Relaxed structures from a DFT study of H2O2 adsorbed on Si0.5Ge0.5(100), with OH on each dimer's Si and H on its Ge, on alternate sides of the row

They can include metastable forms and reference structures, such as a clean host or a free molecule. Learned potentials proposed many of the starting structures, and made any amorphous part.

A slab (Ge28H26O6Si28), relaxed in r2SCAN+rVV10 with the first 32 atoms held:
88
Lattice="11.0667 0 0 0 11.0667 0 0 0 28" pbc="T T F"
H 3.598 0.842 5.015
H 9.121 0.841 5.006
H 4.704 1.916 5.021
H 10.257 1.954 5.036
H 0.807 3.582 5.037
H 6.372 3.599 5.017
H 1.93 4.685 5.029
H 7.483 4.721 5.046
H 9.133 6.326 5.044
H 3.584 6.371 5
H 4.724 7.489 5.036
H 10.237 7.505 5.044
H 0.831 9.102 5.049
H 6.342 9.119 5.042
H 1.928 10.234 5.017
H 7.467 10.225 5.018
Ge 2.767 0 5.959
Ge 8.3 0 5.959
Si 0 2.767 5.959
Ge 5.533 2.767 5.959
Ge 2.767 5.533 5.959
Si 8.3 5.533 5.959
Si 0 8.3 5.959
Si 5.533 8.3 5.959
Si 1.383 1.383 7.343
Ge 6.917 1.383 7.343
Si 4.15 4.15 7.343
Ge 9.683 4.15 7.343
Si 1.383 6.917 7.343
Si 6.917 6.917 7.343
Ge 4.15 9.683 7.343
Ge 9.683 9.683 7.343
Si 2.723 2.807 8.674
Si 0.047 5.518 8.702
Ge 5.536 5.534 8.721
Ge 2.756 8.276 8.743
Si 8.255 8.303 8.688
Si 5.546 11.048 8.715
Ge 0.006 0.04 8.763
Ge 8.333 2.739 8.785
Ge 4.115 1.386 9.988
Ge 9.659 6.902 9.991
Si 1.369 4.136 10.127
Si 6.938 4.166 10.059
Si 1.405 9.696 10.067
Si 9.718 1.395 10.219
Ge 4.165 6.92 10.223
Ge 6.896 9.66 10.166
Ge 5.526 2.791 11.362
Si 8.278 5.543 11.368
Ge 11.047 8.325 11.373
Si 2.782 11.05 11.374
Si 0.037 2.771 11.559
Ge 2.733 5.493 11.612
Ge 8.337 11.052 11.613
Si 5.541 8.295 11.654
Si 1.449 1.3 12.802
Ge 9.642 4.225 12.848
Ge 6.835 1.433 12.896
Si 6.982 6.827 12.864
Ge 1.276 6.967 12.931
Si 9.751 9.606 12.912
Si 4.093 9.758 12.874
Ge 4.235 4.101 12.961
Si 5.004 0.479 14.095
Ge 3.251 2.191 14.119
Ge 7.792 3.292 14.142
Ge 8.787 7.781 14.131
Ge 2.206 8.904 14.093
Si 0.453 10.636 14.063
Si 6.094 5.05 14.164
Si 10.511 6.032 14.15
O 11.052 0.007 15.592
H 2.834 2.495 15.572
H 8.196 2.921 15.58
H 8.369 8.149 15.562
H 2.546 8.573 15.575
O 5.433 0.071 15.672
O 5.799 5.408 15.736
O 10.853 5.476 15.672
O 5.218 8.046 15.699
H 4.249 8.142 15.752
H 5.611 6.354 15.906
H 0.532 0.656 16.043
H 5.828 0.797 16.167
H 11.001 6.129 16.361
H 5.711 9.627 16.563
O 5.652 8.712 16.909

A slab (Ge28H26O6Si28), relaxed in r2SCAN+rVV10 with the first 32 atoms held:
88
Lattice="11.0667 0 0 0 11.0667 0 0 0 28" pbc="T T F"
H 3.598 0.842 5.015
H 9.121 0.841 5.006
H 4.704 1.916 5.021
H 10.257 1.954 5.036
H 0.807 3.582 5.037
H 6.372 3.599 5.017
H 1.93 4.685 5.029
H 7.483 4.721 5.046
H 9.133 6.326 5.044
H 3.584 6.371 5
H 4.724 7.489 5.036
H 10.237 7.505 5.044
H 0.831 9.102 5.049
H 6.342 9.119 5.042
H 1.928 10.234 5.017
H 7.467 10.225 5.018
Ge 2.767 0 5.959
Ge 8.3 0 5.959
Si 0 2.767 5.959
Ge 5.533 2.767 5.959
Ge 2.767 5.533 5.959
Si 8.3 5.533 5.959
Si 0 8.3 5.959
Si 5.533 8.3 5.959
Si 1.383 1.383 7.343
Ge 6.917 1.383 7.343
Si 4.15 4.15 7.343
Ge 9.683 4.15 7.343
Si 1.383 6.917 7.343
Si 6.917 6.917 7.343
Ge 4.15 9.683 7.343
Ge 9.683 9.683 7.343
Si 2.722 2.809 8.673
Si 0.045 5.521 8.704
Ge 5.538 5.53 8.72
Ge 2.754 8.275 8.742
Si 8.258 8.305 8.69
Si 5.55 11.05 8.714
Ge 0.001 0.04 8.761
Ge 8.333 2.735 8.786
Ge 4.12 1.391 9.983
Ge 9.665 6.911 9.998
Si 1.365 4.134 10.127
Si 6.937 4.159 10.06
Si 1.393 9.691 10.062
Si 9.71 1.384 10.226
Ge 4.169 6.918 10.215
Ge 6.91 9.674 10.169
Si 2.78 11.047 11.347
Ge 5.535 2.778 11.374
Si 8.286 5.535 11.359
Ge 11.038 8.344 11.396
Si 0.027 2.765 11.556
Ge 2.726 5.5 11.604
Si 5.548 8.304 11.631
Ge 8.338 11.056 11.653
Si 1.448 1.288 12.78
Si 6.994 6.839 12.834
Si 4.088 9.757 12.835
Ge 6.832 1.439 12.942
Ge 4.22 4.099 12.946
Ge 9.633 4.215 12.85
Ge 1.286 6.978 12.928
Si 9.748 9.612 12.969
Si 4.969 0.467 14.092
Ge 3.236 2.19 14.109
Si 6.053 5.094 14.122
Si 10.533 6.01 14.134
Ge 8.803 7.749 14.138
Ge 2.261 8.877 14.116
Si 0.513 10.61 14.065
Ge 7.767 3.328 14.166
O 8.124 10.851 15.353
O 0.164 0.063 15.626
H 2.811 2.484 15.566
H 8.174 2.985 15.607
O 5.571 5.545 15.645
H 8.377 8.052 15.581
H 2.655 8.553 15.569
H 7.19 10.871 15.636
O 10.888 5.448 15.654
O 5.354 11.052 15.658
H 0.601 0.878 15.894
H 6.146 6.157 16.113
H 0.234 6.069 16.261
H 5.107 0.593 16.361
H 9.658 10.739 16.411
O 8.749 10.445 16.61

A slab (Ge28H26O6Si28), relaxed in r2SCAN+rVV10 with the first 32 atoms held:
88
Lattice="11.0667 0 0 0 11.0667 0 0 0 28" pbc="T T F"
H 3.598 0.842 5.015
H 9.121 0.841 5.006
H 4.704 1.916 5.021
H 10.257 1.954 5.036
H 0.807 3.582 5.037
H 6.372 3.599 5.017
H 1.93 4.685 5.029
H 7.483 4.721 5.046
H 9.133 6.326 5.044
H 3.584 6.371 5
H 4.724 7.489 5.036
H 10.237 7.505 5.044
H 0.831 9.102 5.049
H 6.342 9.119 5.042
H 1.928 10.234 5.017
H 7.467 10.225 5.018
Ge 2.767 0 5.959
Ge 8.3 0 5.959
Si 0 2.767 5.959
Ge 5.533 2.767 5.959
Ge 2.767 5.533 5.959
Si 8.3 5.533 5.959
Si 0 8.3 5.959
Si 5.533 8.3 5.959
Si 1.383 1.383 7.343
Ge 6.917 1.383 7.343
Si 4.15 4.15 7.343
Ge 9.683 4.15 7.343
Si 1.383 6.917 7.343
Si 6.917 6.917 7.343
Ge 4.15 9.683 7.343
Ge 9.683 9.683 7.343
Si 2.723 2.806 8.675
Si 0.048 5.515 8.702
Ge 5.538 5.53 8.72
Ge 2.755 8.278 8.742
Si 8.255 8.306 8.688
Si 5.544 11.051 8.716
Ge 0.002 0.042 8.762
Ge 8.336 2.737 8.785
Ge 4.111 1.386 9.995
Ge 9.659 6.9 9.985
Si 1.364 4.127 10.13
Si 6.939 4.159 10.06
Si 1.401 9.699 10.065
Si 9.718 1.396 10.226
Ge 4.168 6.92 10.213
Ge 6.903 9.671 10.165
Ge 5.543 2.771 11.371
Si 8.283 5.539 11.362
Ge 11.047 8.323 11.366
Si 2.766 11.057 11.378
Si 0.035 2.765 11.577
Ge 2.732 5.492 11.597
Si 5.541 8.306 11.633
Ge 8.337 11.063 11.63
Si 1.435 1.288 12.839
Si 6.986 6.841 12.838
Si 4.104 9.775 12.847
Ge 6.843 1.438 12.943
Ge 4.229 4.095 12.937
Ge 9.631 4.225 12.855
Ge 1.281 6.963 12.917
Si 9.762 9.608 12.909
Si 5.029 0.454 14.139
Ge 3.274 2.178 14.104
Si 6.051 5.088 14.124
Si 10.524 6.027 14.139
Ge 8.799 7.776 14.115
Ge 2.25 8.879 14.075
Si 0.468 10.59 14.098
Ge 7.774 3.329 14.17
H 8.373 8.139 15.549
H 2.626 8.507 15.541
H 2.872 2.575 15.553
H 8.186 2.986 15.609
O 5.545 5.53 15.639
O 11.053 10.935 15.634
O 5.495 0.072 15.671
O 10.868 5.479 15.665
H 6.173 6.009 16.187
H 0.65 0.21 16.258
H 0.217 6.096 16.273
H 4.781 10.96 16.304
H 2.681 9.978 16.629
H 2.583 1.328 16.719
O 3.135 10.635 17.19
O 2.159 0.635 17.263

A slab (Ge28H26O6Si28), relaxed in r2SCAN+rVV10 with the first 32 atoms held:
88
Lattice="11.0667 0 0 0 11.0667 0 0 0 28" pbc="T T F"
H 3.598 0.842 5.015
H 9.121 0.841 5.006
H 4.704 1.916 5.021
H 10.257 1.954 5.036
H 0.807 3.582 5.037
H 6.372 3.599 5.017
H 1.93 4.685 5.029
H 7.483 4.721 5.046
H 9.133 6.326 5.044
H 3.584 6.371 5
H 4.724 7.489 5.036
H 10.237 7.505 5.044
H 0.831 9.102 5.049
H 6.342 9.119 5.042
H 1.928 10.234 5.017
H 7.467 10.225 5.018
Ge 2.767 0 5.959
Ge 8.3 0 5.959
Si 0 2.767 5.959
Ge 5.533 2.767 5.959
Ge 2.767 5.533 5.959
Si 8.3 5.533 5.959
Si 0 8.3 5.959
Si 5.533 8.3 5.959
Si 1.383 1.383 7.343
Ge 6.917 1.383 7.343
Si 4.15 4.15 7.343
Ge 9.683 4.15 7.343
Si 1.383 6.917 7.343
Si 6.917 6.917 7.343
Ge 4.15 9.683 7.343
Ge 9.683 9.683 7.343
Si 2.721 2.811 8.678
Si 0.046 5.522 8.711
Ge 5.534 5.532 8.718
Ge 2.746 8.279 8.746
Si 8.263 8.302 8.687
Si 5.54 11.054 8.703
Ge 0.006 0.038 8.761
Ge 8.344 2.727 8.785
Ge 4.12 1.391 9.985
Si 6.943 4.155 10.041
Ge 9.676 6.925 10.011
Si 1.361 4.131 10.142
Si 1.404 9.71 10.076
Ge 6.888 9.662 10.136
Si 9.725 1.38 10.232
Ge 4.148 6.909 10.214
Si 8.293 5.522 11.341
Ge 5.537 2.79 11.36
Ge 11.053 8.368 11.421
Si 2.799 11.051 11.371
Si 0.046 2.75 11.587
Ge 2.707 5.505 11.634
Si 5.533 8.297 11.607
Ge 8.3 11.055 11.599
Si 1.53 1.321 12.824
Ge 9.647 4.226 12.848
Si 6.929 6.776 12.783
Si 4.131 9.768 12.84
Ge 6.839 1.447 12.911
Ge 4.217 4.084 12.948
Si 9.579 9.52 12.91
Ge 1.285 7.019 12.976
Si 5.074 0.428 14.141
Ge 3.34 2.168 14.143
Ge 7.771 3.337 14.139
Si 6.029 5.071 14.11
Si 10.51 6.029 14.149
Ge 8.688 7.671 14.092
Ge 2.366 8.867 14.183
O 10.34 10.331 14.152
Si 0.839 10.779 14.388
H 8.263 8.102 15.508
H 8.956 10.773 15.52
H 2.866 2.512 15.571
H 8.181 3.006 15.589
O 5.566 5.549 15.626
H 2.871 8.425 15.567
O 10.836 5.483 15.677
O 5.501 11.04 15.655
H 6.467 10.993 15.824
O 0.781 0.274 15.932
O 8.217 0.033 16.056
H 6.14 6.17 16.084
H 1.525 0.794 16.248
H 8.481 0.925 16.303
H 0.273 6.062 16.256
